Relaxed structures from a DFT study of an O vacancy near the interface of amorphous Al2O3 on amorphous SiO2

They can include metastable forms and reference structures, such as a clean host or a free molecule. Learned potentials proposed many of the starting structures, and made any amorphous part.

A periodic cell (Al52O147Si35, charge +2), relaxed in r2SCAN:
234
Lattice="11 0 0 0 11 0 0 0 24.3453" pbc="T T T"
Al 2.402 8.341 0.031
Al 5.369 0.993 0.118
Al 2.527 2.908 0.148
O 2.895 6.319 0.193
Si 7.139 7.385 0.231
O 4.204 8.675 0.343
O 1.086 1.942 0.378
Si 8.931 5.13 0.406
O 4.101 2.163 0.52
Al 6.036 4.786 0.576
O 2.37 10.243 0.593
Al 0.888 0.199 0.715
Al 10.556 2.796 0.829
O 9.472 1.528 1.141
O 7.687 4.322 1.156
O 6.09 6.514 1.179
Al 9.862 7.732 1.192
O 8.104 8.275 1.234
Al 3.838 9.993 1.574
O 5.131 0.183 1.732
O 9.571 6.01 1.656
O 1.876 7.944 1.696
O 2.662 3.703 1.8
Al 2.404 6.264 1.93
O 5.467 4.1 2.092
Al 4.199 2.937 2.186
O 10.948 3.523 2.403
Al 8.512 1.234 2.499
O 0.624 10.86 2.473
O 10.513 8.531 2.555
O 7.496 10.813 2.742
Al 7.417 9.07 2.79
Al 1.261 9.185 2.813
Al 5.46 6.75 2.901
Al 7.146 4.081 2.987
Al 10.35 5.12 2.998
O 1.232 5.509 3.028
O 5.812 8.44 2.96
O 7.108 2.245 3.1
Al 5.945 0.84 3.227
Al 1.537 3.65 3.232
O 3.721 6.389 3.176
O 3.068 9.871 3.156
O 4.436 1.986 3.656
O 8.768 4.322 3.733
Al 0.32 0.863 3.879
O 9.594 1.321 3.916
O 1.678 1.963 3.936
O 6.388 5.604 3.968
O 8.384 8.393 4.079
O 10.128 6.282 4.298
Al 10.192 8.013 4.277
O 2.786 4.026 4.512
O 0.964 8.576 4.468
Al 3.868 10.303 4.638
Al 3.04 5.734 4.745
O 5.558 10.823 4.66
Al 3.191 2.322 5.021
Al 9.351 2.397 5.293
O 10.845 3.319 5.31
Al 9.102 5.233 5.319
O 0.249 10.876 5.422
O 3.038 0.541 5.643
O 3.567 8.837 5.606
Al 6.193 5.965 5.774
Al 7.872 8.242 5.782
O 4.373 5.743 5.879
Al 1.883 8.33 5.892
O 1.93 6.587 5.995
O 8.431 3.688 6.144
O 8.013 6.417 6.084
O 6.102 7.762 6.145
O 7.957 10.059 6.09
Al 6.512 0.08 6.169
O 9.83 8.383 6.164
Al 9.689 10.397 6.362
Al 1.596 0.098 6.533
O 6.545 1.725 6.536
O 9.476 1.22 6.638
O 10.326 5.522 6.701
O 3.514 2.984 6.885
Al 10.857 3.9 6.917
Al 4.761 8.605 6.863
Al 7.085 3.203 7.139
O 6.081 4.641 7.08
O 1.661 9.473 7.32
O 5.65 10.072 7.274
Al 4.292 4.64 7.374
O 1.392 4.207 7.639
Al 1.604 5.946 7.629
Al 9.714 6.948 7.564
O 1.178 1.357 7.678
Al 10.414 1.258 8.225
Al 2.244 2.746 8.157
O 9.988 10.46 8.179
O 10.129 3.042 8.308
O 3.241 5.895 8.316
O 0.375 7.025 8.438
O 8.544 8.125 8.428
O 4.023 8.812 8.481
O 8.854 5.752 8.818
O 7.426 3.3 8.951
Al 2.427 9.32 8.961
Al 5.649 9.748 9.005
Al 8.702 9.727 9.095
O 4.462 4.051 9.223
Al 9.043 4.069 9.211
Al 7.625 6.899 9.443
O 7.307 10.734 9.393
O 4.943 0.215 9.747
O 6.214 8.18 9.702
O 1.9 2.679 9.912
Al 6.069 4.003 9.886
O 2.363 10.746 10.001
Al 3.383 5.269 10.062
O 10.772 0.886 10.174
O 1.539 5.374 10.243
Al 0.665 6.91 10.192
O 2.036 8.068 10.219
O 6.449 5.679 10.258
Al 6.468 0.86 10.533
Al 1.593 1.174 10.802
O 9.715 3.812 10.803
O 9.242 9.794 10.911
O 5.928 2.586 11.096
O 4.124 6.653 11.062
O 8.069 7.358 11.081
Al 3.962 10.732 11.128
Al 5.938 7.209 11.233
Si 9.712 0.347 11.295
O 8.443 1.463 11.298
Al 1.341 3.915 11.35
O 10.607 7.593 11.35
Si 3.033 7.808 11.545
O 3.143 4.13 11.722
Si 9.214 8.203 11.772
O 3.867 9.128 11.752
Si 8.883 3.08 11.936
O 5.794 0.021 11.961
O 3.02 0.85 12.104
O 0.914 2.264 12.198
O 7.584 3.929 12.334
O 10.393 0.334 12.747
Si 6.258 3.08 12.686
O 0.703 4.9 12.668
O 2.077 7.239 12.686
O 6.183 7.843 12.838
O 9.622 2.793 13.302
Si 3.554 4.04 13.311
O 5.185 4.096 13.28
O 8.765 8.508 13.271
Si 10.869 1.795 13.392
Si 6.027 0.274 13.553
O 6.619 1.805 13.6
Si 1.484 5.965 13.568
Si 3.193 1.019 13.743
Si 7.213 8.512 13.881
O 3.161 2.614 13.992
O 2.855 5.23 14.135
O 6.95 10.124 14.137
O 4.571 0.341 14.223
O 2.053 0.168 14.478
O 0.512 6.561 14.684
O 0.163 1.709 14.945
O 7.187 7.801 15.308
Si 1.077 0.597 15.716
Si 10.91 6.565 16.185
O 0.229 10.375 16.258
O 9.732 5.469 16.404
O 10.275 8.021 16.505
O 1.914 1.304 16.858
Si 6.894 7.873 16.906
O 1.137 6.255 17.169
O 5.391 7.347 17.175
Si 10.66 9.33 17.367
O 7.104 9.442 17.366
O 8.153 1.188 17.646
O 1.74 3.741 17.641
O 7.765 6.723 17.628
Si 8.822 5.514 17.765
O 3.202 8.353 17.916
O 8.186 4.009 17.96
Si 1.905 2.241 18.17
Si 1.876 5.255 18.187
O 3.429 5.714 18.178
Si 4.223 7.135 18.249
O 9.445 9.988 18.17
Si 7.965 10.607 18.161
O 0.713 8.934 18.501
Si 7.997 2.527 18.627
O 3.319 2.024 18.92
O 9.777 6.039 18.966
Si 2.218 8.996 19.02
O 0.753 1.748 19.221
O 6.508 2.295 19.258
O 2.612 10.524 19.258
O 1.157 5.271 19.647
O 7.284 10.791 19.628
O 4.739 7.241 19.8
O 9.044 2.439 19.884
Si 3.327 0.778 19.964
Si 6.317 0.974 20.203
O 4.827 0.388 20.275
Si 10.714 5.736 20.253
O 2.375 8.105 20.359
Si 0.785 1.368 20.821
Si 3.711 7.495 21.038
O 9.804 4.693 21.079
O 10.955 0.054 21.234
O 2.365 1.195 21.224
Si 9.589 3.134 21.257
O 0.018 6.856 21.34
O 0.055 2.549 21.642
O 6.594 1.395 21.712
O 3.417 6.175 21.911
O 4.345 8.605 22.025
O 9.889 8.948 22.149
O 8.552 2.878 22.472
Si 10.092 10.499 22.508
Si 0.013 7.856 22.592
O 8.676 0.25 22.692
Si 7.723 1.537 22.843
O 1.518 8.345 22.922
O 2.505 4.056 23.25
Si 3.456 5.343 23.29
Si 5.071 9.129 23.332
O 5.129 10.702 23.376
O 6.486 8.347 23.502
O 4.98 4.878 23.61
O 8.009 6.188 23.878
O 10.833 10.525 23.927
O 10.497 7.296 24.027
O 6.91 1.717 24.233
O 10.055 4.168 24.219

A periodic cell (Al52O147Si35, charge +1, net moment 1 μB), relaxed in r2SCAN:
234
Lattice="11 0 0 0 11 0 0 0 24.3453" pbc="T T T"
Al 2.402 8.368 0.029
Al 5.363 0.99 0.123
Al 2.521 2.909 0.144
O 2.89 6.324 0.187
Si 7.139 7.389 0.226
O 4.207 8.678 0.333
O 1.077 1.943 0.361
Si 8.92 5.13 0.4
O 4.094 2.162 0.51
Al 6.021 4.788 0.574
O 2.389 10.256 0.586
Al 0.9 0.201 0.717
Al 10.546 2.795 0.826
O 9.456 1.529 1.127
O 7.673 4.324 1.138
O 6.087 6.516 1.167
Al 9.857 7.736 1.2
O 8.101 8.283 1.226
O 9.564 6.013 1.642
Al 3.85 9.98 1.592
O 5.131 0.184 1.73
O 1.875 7.963 1.687
O 2.653 3.696 1.788
Al 2.394 6.279 1.925
O 5.453 4.099 2.08
Al 4.188 2.934 2.186
O 10.938 3.52 2.394
Al 8.51 1.243 2.502
O 0.627 10.863 2.468
O 10.512 8.534 2.559
O 7.496 10.819 2.739
Al 7.41 9.078 2.79
Al 1.258 9.187 2.828
Al 5.45 6.763 2.896
O 5.794 8.458 2.912
Al 7.133 4.089 2.987
Al 10.337 5.12 2.989
O 1.213 5.511 2.988
O 7.101 2.252 3.083
Al 5.941 0.846 3.235
Al 1.529 3.656 3.222
O 3.71 6.4 3.167
O 3.063 9.871 3.162
O 4.433 1.987 3.652
O 8.757 4.343 3.707
Al 0.323 0.865 3.883
O 9.598 1.331 3.909
O 1.676 1.972 3.924
O 6.373 5.61 3.947
O 8.373 8.379 4.066
O 10.133 6.277 4.293
Al 10.188 8.007 4.285
O 2.783 4.037 4.489
O 0.964 8.565 4.47
Al 3.047 5.739 4.749
Al 3.861 10.302 4.653
O 5.553 10.815 4.653
Al 3.187 2.332 5.027
Al 9.352 2.381 5.311
O 10.834 3.326 5.31
Al 9.103 5.222 5.316
O 0.253 10.876 5.417
O 3.029 0.548 5.638
O 3.564 8.83 5.606
Al 6.195 5.962 5.766
Al 7.87 8.234 5.779
O 4.377 5.742 5.873
Al 1.88 8.326 5.903
O 1.928 6.578 5.988
O 8.413 3.677 6.117
O 8.003 6.406 6.058
O 6.096 7.765 6.106
O 7.961 10.053 6.072
Al 6.512 0.067 6.169
O 9.827 8.374 6.154
Al 9.691 10.388 6.367
Al 1.593 0.104 6.546
O 6.545 1.718 6.507
O 9.474 1.208 6.643
O 10.315 5.518 6.696
O 3.511 2.991 6.867
Al 10.869 3.904 6.923
Al 4.759 8.586 6.869
Al 7.08 3.19 7.135
O 6.082 4.634 7.064
O 1.655 9.474 7.322
O 5.651 10.056 7.27
Al 4.3 4.638 7.372
O 1.404 4.213 7.644
Al 1.626 5.951 7.635
Al 9.72 6.939 7.58
O 1.168 1.37 7.68
Al 10.4 1.256 8.243
Al 2.255 2.744 8.165
O 10.005 10.445 8.176
O 10.126 3.05 8.304
O 3.261 5.905 8.314
O 0.382 7.015 8.441
O 8.545 8.12 8.421
O 4.018 8.807 8.485
O 8.853 5.75 8.818
O 7.421 3.301 8.944
Al 2.423 9.319 8.966
Al 5.655 9.737 9.008
Al 8.718 9.719 9.101
O 4.457 4.044 9.22
Al 9.039 4.067 9.219
Al 7.614 6.893 9.433
O 7.305 10.698 9.4
O 4.948 0.212 9.743
O 6.201 8.158 9.701
O 1.899 2.681 9.922
Al 6.065 3.99 9.891
O 2.37 10.744 10.011
Al 3.399 5.279 10.061
O 10.779 0.884 10.186
Al 0.666 6.902 10.198
O 2.032 8.068 10.236
O 1.562 5.377 10.252
O 6.447 5.664 10.275
Al 6.477 0.864 10.519
Al 1.594 1.168 10.807
O 9.71 3.824 10.815
O 9.262 9.778 10.924
O 5.926 2.596 11.12
O 4.125 6.657 11.075
O 8.065 7.356 11.078
Al 3.967 10.729 11.123
Al 5.944 7.196 11.237
Si 9.712 0.345 11.304
O 8.446 1.469 11.326
Al 1.357 3.912 11.351
O 10.61 7.556 11.376
Si 3.034 7.812 11.559
O 3.155 4.124 11.743
Si 9.218 8.191 11.771
O 3.859 9.135 11.78
O 5.799 0.025 11.958
Si 8.884 3.087 11.951
O 3.038 0.854 12.108
O 0.93 2.265 12.211
O 7.59 3.934 12.381
Si 6.26 3.083 12.706
O 0.714 4.898 12.672
O 2.093 7.24 12.714
O 10.394 0.339 12.762
O 6.179 7.83 12.848
O 9.64 2.812 13.316
Si 3.559 4.029 13.33
O 5.189 4.09 13.327
O 8.766 8.485 13.277
Si 10.875 1.8 13.392
Si 6.034 0.272 13.547
O 6.621 1.802 13.621
Si 1.495 5.958 13.571
Si 3.208 1.01 13.742
Si 7.214 8.507 13.874
O 3.165 2.602 14.017
O 6.953 10.117 14.137
O 4.581 0.329 14.232
O 2.852 5.216 14.16
O 2.07 0.154 14.484
O 0.517 6.551 14.693
O 0.176 1.709 14.949
O 7.186 7.8 15.311
Si 1.089 0.595 15.705
Si 10.911 6.565 16.184
O 0.238 10.375 16.258
O 9.731 5.473 16.416
O 10.277 8.021 16.508
O 1.921 1.295 16.859
Si 6.888 7.875 16.901
O 1.129 6.259 17.184
O 5.386 7.346 17.178
Si 10.661 9.335 17.361
O 7.094 9.444 17.368
O 8.15 1.194 17.643
O 1.741 3.741 17.64
O 7.758 6.73 17.636
Si 8.821 5.526 17.773
O 3.194 8.351 17.911
O 8.187 4.019 17.973
Si 1.907 2.238 18.161
Si 1.868 5.253 18.192
O 3.421 5.715 18.191
Si 4.217 7.136 18.249
O 9.44 9.993 18.158
Si 7.961 10.61 18.152
O 0.706 8.946 18.507
Si 7.998 2.531 18.625
O 3.32 2.027 18.919
O 9.772 6.06 18.974
Si 2.214 8.998 19.017
O 0.756 1.746 19.213
O 6.508 2.3 19.255
O 2.622 10.522 19.259
O 7.283 10.794 19.621
O 1.142 5.257 19.651
O 4.736 7.249 19.799
O 9.045 2.435 19.881
Si 3.328 0.78 19.962
Si 6.32 0.978 20.2
O 4.829 0.397 20.276
Si 10.704 5.737 20.261
O 2.37 8.104 20.353
Si 0.786 1.383 20.816
Si 3.707 7.5 21.039
O 9.773 4.699 21.07
O 10.94 0.083 21.234
O 2.364 1.197 21.22
Si 9.589 3.136 21.254
O 0.025 6.84 21.358
O 0.07 2.58 21.622
O 6.607 1.398 21.704
O 3.412 6.179 21.906
O 4.345 8.615 22.017
O 9.91 8.954 22.127
O 8.568 2.858 22.474
Si 10.095 10.502 22.51
Si 0.024 7.864 22.595
O 8.668 0.23 22.705
Si 7.724 1.526 22.849
O 1.531 8.354 22.91
O 2.503 4.058 23.242
Si 3.45 5.348 23.29
Si 5.074 9.133 23.328
O 5.143 10.705 23.365
O 6.486 8.344 23.489
O 4.977 4.884 23.597
O 8.017 6.2 23.866
O 10.85 10.527 23.92
O 10.508 7.326 24.033
O 6.901 1.718 24.226
O 10.046 4.169 24.211

A periodic cell (Al52O147Si35, charge +1, net moment 1 μB), relaxed in r2SCAN:
234
Lattice="11 0 0 0 11 0 0 0 24.3453" pbc="T T T"
Al 2.392 8.387 0.039
Al 5.365 1.008 0.122
Al 2.514 2.919 0.15
O 2.89 6.342 0.202
Si 7.125 7.399 0.243
O 1.066 1.958 0.378
Si 8.911 5.142 0.409
O 4.196 8.704 0.35
O 4.088 2.17 0.513
Al 6.015 4.797 0.584
O 2.37 10.278 0.598
Al 0.878 0.218 0.741
Al 10.535 2.804 0.848
O 9.455 1.533 1.165
O 7.668 4.336 1.152
O 6.075 6.525 1.186
Al 9.847 7.756 1.204
O 8.087 8.292 1.244
O 9.559 6.03 1.645
Al 3.833 10.014 1.596
O 5.129 0.204 1.735
O 1.869 7.981 1.699
O 2.655 3.703 1.794
Al 2.394 6.301 1.938
O 5.451 4.102 2.09
Al 4.187 2.936 2.19
O 10.93 3.524 2.421
Al 8.505 1.242 2.534
O 0.611 10.876 2.493
O 10.502 8.542 2.571
Al 7.404 9.077 2.818
Al 1.249 9.203 2.841
O 7.487 10.819 2.759
Al 5.447 6.762 2.916
Al 7.136 4.092 2.995
Al 10.336 5.138 2.984
O 1.208 5.518 2.978
O 5.791 8.454 2.953
O 7.095 2.257 3.096
Al 5.933 0.855 3.246
Al 1.534 3.665 3.219
O 3.705 6.405 3.19
O 3.06 9.892 3.17
O 4.427 2 3.665
O 8.759 4.36 3.711
Al 0.313 0.884 3.91
O 1.682 1.975 3.91
O 9.576 1.314 3.952
O 6.369 5.602 3.962
O 8.365 8.367 4.088
O 10.146 6.276 4.304
Al 10.183 8.008 4.297
O 2.769 4.044 4.504
O 0.962 8.569 4.478
Al 3.861 10.3 4.667
O 5.548 10.832 4.664
Al 3.054 5.739 4.775
Al 3.168 2.331 5.031
Al 9.113 5.208 5.316
Al 9.364 2.315 5.39
O 10.87 3.197 5.41
O 0.234 10.878 5.435
O 3.009 0.541 5.643
O 3.554 8.808 5.59
Al 6.203 5.941 5.78
Al 7.88 8.219 5.812
O 4.384 5.733 5.896
Al 1.87 8.318 5.911
O 1.931 6.574 6.008
O 8.459 3.659 6.14
O 8.018 6.384 6.073
O 6.106 7.737 6.145
O 7.952 10.036 6.101
Al 6.508 0.062 6.191
O 9.835 8.369 6.154
Al 9.687 10.358 6.409
O 6.59 1.714 6.535
Al 1.578 0.093 6.554
O 9.46 1.168 6.732
O 10.334 5.478 6.684
O 3.495 2.975 6.874
Al 4.742 8.561 6.854
Al 10.806 3.848 6.999
O 6.096 4.602 7.053
Al 7.13 3.187 7.175
O 5.577 10.055 7.23
O 1.657 9.465 7.325
Al 4.315 4.605 7.392
Al 1.611 5.905 7.639
Al 9.709 6.862 7.591
O 1.167 1.337 7.706
O 1.364 4.176 7.67
Al 2.236 2.724 8.168
O 10.017 10.386 8.207
Al 10.414 1.206 8.324
O 3.249 5.842 8.318
O 10.116 3.003 8.426
O 0.371 6.975 8.442
O 8.541 8.047 8.38
O 4.001 8.767 8.466
O 8.846 5.679 8.815
O 7.454 3.296 8.96
Al 2.433 9.326 8.973
Al 5.651 9.699 8.975
Al 8.728 9.626 9.104
O 4.495 4.012 9.218
O 7.267 10.524 9.287
Al 9.06 4.027 9.394
Al 7.608 6.838 9.412
O 6.177 8.08 9.634
O 4.999 0.206 9.722
O 1.915 2.665 9.92
Al 6.096 3.949 9.915
O 2.396 10.762 9.988
Al 3.408 5.223 10.076
O 10.801 0.841 10.191
Al 0.673 6.874 10.196
O 2.017 8.068 10.218
O 1.572 5.363 10.259
O 6.453 5.634 10.262
Al 6.604 0.781 10.501
Al 1.583 1.159 10.816
O 9.853 4.101 10.949
O 9.34 9.695 10.883
O 8.288 1.155 10.961
O 4.123 6.64 11.046
O 8.07 7.352 11.034
O 6.068 2.614 11.129
Al 4.022 10.769 11.12
Si 9.617 0.345 11.235
Al 5.937 7.173 11.199
Al 1.334 3.894 11.338
O 10.609 7.471 11.39
Si 3.051 7.814 11.518
O 3.172 4.116 11.708
Si 9.232 8.167 11.747
O 3.887 9.136 11.694
O 5.783 0.042 11.946
O 3.024 0.847 12.106
O 0.874 2.271 12.176
O 7.648 4.196 12.441
Si 9.291 4.384 12.48
O 10.169 0.48 12.736
Si 6.484 3.118 12.674
O 0.757 4.896 12.707
O 2.116 7.259 12.69
O 6.178 7.829 12.799
O 8.759 8.474 13.244
Si 10.736 1.913 13.331
Si 3.635 4.011 13.283
O 5.253 3.972 13.291
O 9.674 3.091 13.387
Si 6.101 0.338 13.514
O 6.832 1.802 13.553
Si 1.582 5.971 13.574
Si 3.226 1.053 13.737
Si 7.203 8.515 13.834
O 3.106 2.642 13.986
O 2.967 5.247 14.092
O 6.945 10.119 14.102
O 4.656 0.489 14.213
O 2.135 0.164 14.508
O 0.616 6.547 14.712
O 0.136 1.675 14.857
O 7.158 7.804 15.272
Si 1.063 0.612 15.644
Si 10.962 6.574 16.184
O 0.244 10.37 16.206
O 9.789 5.467 16.398
O 10.297 8.02 16.481
O 1.829 1.344 16.829
Si 6.906 7.879 16.869
O 1.159 6.3 17.217
O 5.415 7.347 17.201
Si 10.68 9.345 17.323
O 7.121 9.448 17.335
O 8.175 1.203 17.623
O 7.798 6.733 17.578
O 1.732 3.777 17.651
Si 8.855 5.529 17.741
O 8.214 4.024 17.941
O 3.229 8.372 17.925
Si 1.877 2.26 18.141
O 9.461 10 18.131
Si 7.981 10.616 18.122
Si 1.887 5.279 18.216
O 3.443 5.731 18.218
Si 4.243 7.151 18.268
O 0.724 8.955 18.471
Si 8.019 2.541 18.601
O 3.306 2.028 18.866
O 9.787 6.063 18.958
Si 2.221 9.01 19.01
O 0.748 1.775 19.222
O 6.527 2.313 19.229
O 2.604 10.537 19.269
O 7.291 10.801 19.587
O 1.159 5.285 19.674
O 4.747 7.268 19.824
Si 3.328 0.805 19.933
O 9.055 2.454 19.868
O 4.832 0.418 20.231
Si 6.329 0.986 20.165
Si 10.709 5.758 20.256
O 2.366 8.115 20.351
Si 0.799 1.409 20.821
Si 3.7 7.516 21.047
O 9.782 4.719 21.068
O 2.386 1.246 21.202
Si 9.588 3.157 21.243
O 10.983 0.096 21.262
O 0.006 6.872 21.352
O 0.061 2.592 21.632
O 6.609 1.391 21.676
O 3.404 6.196 21.919
O 4.324 8.632 22.036
O 9.901 8.984 22.134
O 8.546 2.896 22.451
Si 10.105 10.529 22.52
Si 0.009 7.885 22.596
O 8.687 0.277 22.698
Si 7.717 1.554 22.824
O 1.517 8.366 22.923
O 2.492 4.077 23.257
Si 3.443 5.365 23.301
Si 5.063 9.148 23.341
O 5.141 10.72 23.372
O 6.471 8.352 23.506
O 4.968 4.897 23.61
O 7.999 6.208 23.879
O 10.831 10.534 23.947
O 10.484 7.342 24.032
O 6.894 1.747 24.202
O 10.034 4.172 24.229

A periodic cell (Al52O147Si35, charge +1, net moment 1 μB), relaxed in r2SCAN:
234
Lattice="11 0 0 0 11 0 0 0 24.3453" pbc="T T T"
Al 2.374 8.394 0.039
Al 5.356 1.002 0.121
Al 2.498 2.903 0.147
O 2.868 6.337 0.201
Si 7.112 7.396 0.231
O 1.045 1.947 0.368
Si 8.897 5.143 0.403
O 4.179 8.706 0.356
O 4.076 2.16 0.504
Al 5.995 4.794 0.573
O 2.352 10.281 0.597
Al 0.852 0.212 0.747
Al 10.52 2.802 0.845
O 7.651 4.336 1.14
O 9.446 1.526 1.167
O 6.061 6.522 1.171
Al 9.832 7.755 1.205
O 8.073 8.292 1.231
O 9.544 6.028 1.641
Al 3.815 10.017 1.597
O 5.119 0.197 1.732
O 1.85 7.981 1.695
O 2.639 3.683 1.788
Al 2.376 6.303 1.931
O 5.436 4.097 2.078
Al 4.175 2.928 2.183
O 10.918 3.522 2.414
Al 8.498 1.24 2.54
O 0.594 10.869 2.499
O 10.492 8.533 2.575
Al 7.396 9.073 2.813
Al 1.234 9.197 2.844
O 7.48 10.816 2.758
Al 5.436 6.758 2.901
O 5.786 8.447 2.95
Al 7.127 4.09 2.984
Al 10.323 5.135 2.98
O 1.202 5.512 2.974
O 7.084 2.255 3.085
Al 5.925 0.85 3.244
Al 1.521 3.654 3.212
O 3.694 6.404 3.169
O 3.045 9.881 3.17
O 4.418 1.989 3.655
O 8.749 4.364 3.701
Al 0.301 0.872 3.922
O 1.669 1.964 3.906
O 6.361 5.601 3.942
O 9.567 1.312 3.96
O 8.361 8.354 4.076
O 10.149 6.266 4.306
Al 10.176 7.997 4.303
O 2.758 4.034 4.489
O 0.951 8.569 4.485
O 5.538 10.811 4.65
Al 3.039 5.732 4.745
Al 3.853 10.287 4.664
Al 3.159 2.318 5.018
Al 9.114 5.196 5.317
Al 9.362 2.301 5.407
O 10.866 3.19 5.413
O 0.224 10.871 5.45
O 2.999 0.527 5.635
O 3.559 8.796 5.593
Al 6.198 5.937 5.758
Al 7.875 8.207 5.794
O 4.378 5.723 5.854
Al 1.874 8.315 5.908
O 1.927 6.568 5.989
O 8.445 3.651 6.126
O 8.008 6.375 6.054
O 7.952 10.022 6.078
Al 6.509 0.042 6.17
O 6.103 7.726 6.16
O 9.817 8.341 6.169
Al 9.675 10.354 6.439
O 6.576 1.703 6.46
Al 1.573 0.087 6.564
O 10.338 5.47 6.686
O 9.449 1.165 6.752
O 3.503 2.963 6.836
Al 4.742 8.558 6.866
Al 10.835 3.845 7
O 6.082 4.592 7.023
Al 7.1 3.167 7.125
O 5.584 10.05 7.227
Al 4.307 4.597 7.338
O 1.683 9.453 7.332
Al 1.631 5.902 7.619
Al 9.714 6.861 7.595
O 1.188 1.349 7.705
O 1.397 4.174 7.667
Al 2.28 2.721 8.168
O 10.063 10.38 8.205
Al 10.434 1.2 8.34
O 3.284 5.873 8.277
O 10.125 3.008 8.415
O 0.388 6.944 8.447
O 8.616 8.032 8.482
O 4.037 8.753 8.499
O 8.793 5.638 8.758
O 7.401 3.242 8.914
Al 2.46 9.327 8.98
Al 5.718 9.699 8.973
O 4.446 3.968 9.168
Al 8.833 9.617 9.225
Al 8.999 3.988 9.326
O 7.324 10.51 9.258
Al 7.607 6.812 9.401
O 5.055 0.222 9.695
O 6.246 8.083 9.683
O 1.988 2.67 9.924
Al 6.048 3.903 9.871
Al 3.461 5.26 10.022
O 2.441 10.778 9.97
O 10.851 0.923 10.186
O 1.645 5.348 10.24
O 6.364 5.594 10.19
Al 0.714 6.838 10.183
O 1.998 8.086 10.247
Al 6.687 0.765 10.46
Al 1.603 1.164 10.8
O 8.331 1.264 10.903
O 9.732 4.14 10.906
O 9.412 9.806 10.873
O 4.117 6.664 11.029
O 8.028 7.074 11.113
Al 4.065 10.789 11.087
Si 9.632 0.37 11.206
O 6.088 2.672 11.167
Al 5.926 7.124 11.189
Al 1.478 3.888 11.338
O 10.629 7.268 11.438
Si 3.058 7.841 11.532
O 3.26 4.124 11.739
O 3.898 9.161 11.687
O 5.842 0.048 11.904
O 3.064 0.845 12.1
Si 9.218 7.275 12.118
O 0.934 2.317 12.171
Si 9.265 4.376 12.422
O 7.656 4.253 12.582
O 0.783 4.924 12.642
O 10.137 0.62 12.727
Si 6.496 3.13 12.713
O 2.163 7.27 12.73
O 6.144 7.783 12.792
Si 10.784 1.99 13.318
Si 3.675 3.995 13.326
O 9.795 3.254 13.432
O 5.29 3.98 13.38
O 8.744 8.063 13.414
Si 6.176 0.303 13.469
O 6.874 1.788 13.547
Si 1.598 5.964 13.567
Si 3.29 1.015 13.731
Si 7.162 8.429 13.85
O 3.177 2.603 14.005
O 7.066 10.068 13.987
O 2.949 5.209 14.124
O 4.725 0.419 14.178
O 2.185 0.149 14.511
O 0.576 6.51 14.68
O 0.206 1.723 14.834
O 6.984 7.815 15.311
Si 1.093 0.621 15.618
Si 10.942 6.572 16.167
O 0.231 10.394 16.16
O 9.745 5.492 16.387
O 10.308 8.035 16.444
O 1.849 1.32 16.83
Si 6.834 7.895 16.913
O 1.134 6.277 17.197
O 5.372 7.322 17.268
Si 10.663 9.373 17.279
O 7.055 9.469 17.355
O 8.13 1.226 17.608
O 1.686 3.753 17.648
O 7.78 6.771 17.583
Si 8.822 5.554 17.74
O 8.18 4.049 17.939
O 3.165 8.335 17.929
Si 1.861 2.239 18.139
O 9.423 10.018 18.06
Si 7.946 10.638 18.11
Si 1.844 5.254 18.213
O 3.4 5.699 18.239
Si 4.181 7.126 18.305
O 0.688 9.004 18.454
Si 7.988 2.561 18.594
O 3.288 2.034 18.877
O 9.762 6.081 18.953
Si 2.181 9.016 19.008
O 0.732 1.733 19.209
O 6.502 2.332 19.236
O 2.616 10.53 19.256
O 7.29 10.825 19.59
O 1.113 5.27 19.667
Si 3.318 0.803 19.935
O 9.036 2.461 19.85
O 4.679 7.263 19.856
O 4.823 0.426 20.236
Si 6.317 1.002 20.17
Si 10.672 5.758 20.256
O 2.305 8.132 20.358
Si 0.781 1.403 20.816
O 9.73 4.724 21.057
Si 3.629 7.525 21.071
O 2.366 1.229 21.201
Si 9.572 3.156 21.229
O 10.952 0.108 21.282
O 10.986 6.859 21.359
O 0.059 2.616 21.595
O 6.597 1.403 21.68
O 3.34 6.195 21.926
O 4.27 8.635 22.054
O 9.887 8.977 22.127
O 8.554 2.872 22.45
Si 10.079 10.518 22.532
Si 10.992 7.879 22.597
O 8.654 0.252 22.712
Si 7.706 1.546 22.83
O 1.5 8.364 22.922
O 2.471 4.065 23.259
Si 3.413 5.358 23.303
Si 5.042 9.145 23.343
O 5.136 10.716 23.368
O 6.446 8.341 23.491
O 4.945 4.9 23.599
O 7.99 6.209 23.869
O 10.47 7.34 24.033
O 10.804 10.514 23.96
O 6.882 1.749 24.205
O 10.019 4.17 24.225
